Relaxed structures from a DFT study of these cases:
- the reaction OH* + benzotriazole → C6H4N3* + H2O on amorphous HfO2 with 6.7 OH per nm²
- benzotriazole adsorbed on amorphous HfO2 with 6.7 OH per nm²
- the reaction benzotriazole → C6H4N3* + H* (by N-H scission) on amorphous HfO2 with 6.7 OH per nm²

They can include metastable forms and reference structures, such as a clean host or a free molecule. Learned potentials proposed many of the starting structures, and made any amorphous part.

A slab (C6H19Hf28N3O63), relaxed in r2SCAN+rVV10 with the first 49 atoms held:
119
Lattice="11.0452 0 0 -0.3012 10.8186 0 0 0 32.5" pbc="T T F"
H 3.936 6.808 6
O 4.146 7.474 6.655
H 0.503 1.544 7.021
H 2.618 3.776 7.006
O 1.034 0.885 7.479
O 1.971 3.436 7.627
H 6.892 8.544 7.691
O 1.544 9.102 7.87
O 9.528 8.735 8.066
Hf 3.057 7.979 8.209
H 4.377 10.627 8.22
O 2.018 6.307 8.3
O 4.565 9.685 8.312
O 6.901 8.256 8.61
Hf -0.088 9.996 8.558
O 10.165 4.413 8.75
Hf 2.333 1.742 8.914
O 4.261 1.958 8.916
Hf 1.026 4.792 8.981
H 6.879 6.044 8.958
O 9.872 0.572 9.287
O 6.962 5.309 9.578
O 7.57 2.533 9.751
Hf 8.725 8.243 9.782
O 1.72 0.124 9.932
Hf 5.617 9.168 10.042
O 1.548 3.061 10.13
Hf 8.717 4.309 10.109
O 3.958 7.954 10.117
Hf 5.618 2.347 10.356
O 9.403 6.454 10.39
O 10.53 9.066 10.431
O 5.564 0.263 10.567
Hf 8.797 1.012 10.78
O 7.66 9.826 10.836
O 0.983 5.385 10.872
O 5.046 4.194 10.951
O 6.887 7.56 10.973
O 9.74 2.813 11.216
Hf 6.206 5.764 11.69
O 1.466 8.172 11.661
Hf 0.732 10.249 11.7
Hf -0.152 6.857 11.828
Hf 0.517 3.438 11.92
O 7.726 4.499 11.956
O 4.279 2.08 12.061
O 6.846 1.814 12.203
Hf 3.387 7.977 12.179
O 5.192 9.052 12.168
O 9.984 0.165 12.243
O 4.181 6.123 12.345
O 1.007 1.494 12.361
O 2.776 10.172 12.546
Hf 5.187 0.304 12.637
O 10.293 5.045 12.6
Hf 4.039 3.961 12.817
O 9.412 8.1 12.805
Hf 7.381 8.711 12.758
O 2.07 3.987 13.149
O 6.755 6.905 13.48
O 6.697 10.463 13.52
Hf 7.494 3.142 13.59
O 5.811 4.306 13.598
O 0.438 9.914 13.734
O 0.395 6.873 13.93
Hf 10.778 1.066 13.973
O 8.853 1.713 14.217
O -0.072 3.155 14.205
O 3.002 8.117 14.253
O 4.422 0.097 14.505
Hf 10.244 5.152 14.587
Hf 2.244 10.071 14.744
O 8.306 4.702 14.817
Hf 10.153 8.603 14.757
O 3.864 2.814 14.905
H 5.821 4.901 14.895
O 7.963 8.783 14.867
O 6.524 1.885 15.023
O 1.513 1.238 15.126
Hf 1.871 3.321 15.101
O 3.236 5.262 15.072
Hf 7.904 0.172 15.212
Hf 7.46 6.71 15.388
Hf 1.915 6.812 15.383
O 9.649 10.538 15.442
O 9.496 6.841 15.637
O 0.771 5.013 15.835
O 5.909 5.345 15.827
O 0.987 8.637 15.876
Hf 4.855 1.407 15.967
O 6.074 10.724 16.634
O 3.081 10.757 16.687
Hf 4.232 4.823 16.824
H 5.904 9.813 16.918
O 6.75 7.588 17.034
H 10.443 0.785 17.109
N 8.629 1.645 17.052
O 2.552 3.498 17.159
O 2.924 6.529 17.212
H 2.759 0.037 17.411
O 5.191 2.97 17.402
N 9.885 1.541 17.513
N 8.08 2.728 17.495
H 6.168 3.031 17.476
H 1.847 3.976 17.617
H 6.162 7.1 17.63
H 3.084 7.021 18.02
C 9.008 3.39 18.25
C 10.183 2.615 18.287
O 4.928 5.674 18.529
H 8.057 5.258 18.808
C 8.941 4.635 18.883
C 0.256 3.001 19.027
H 1.146 2.39 19.086
H 5.49 5.133 19.089
C 10.065 5.042 19.57
C 0.171 4.229 19.656
H 10.071 6.008 20.059
H 1.019 4.584 20.229
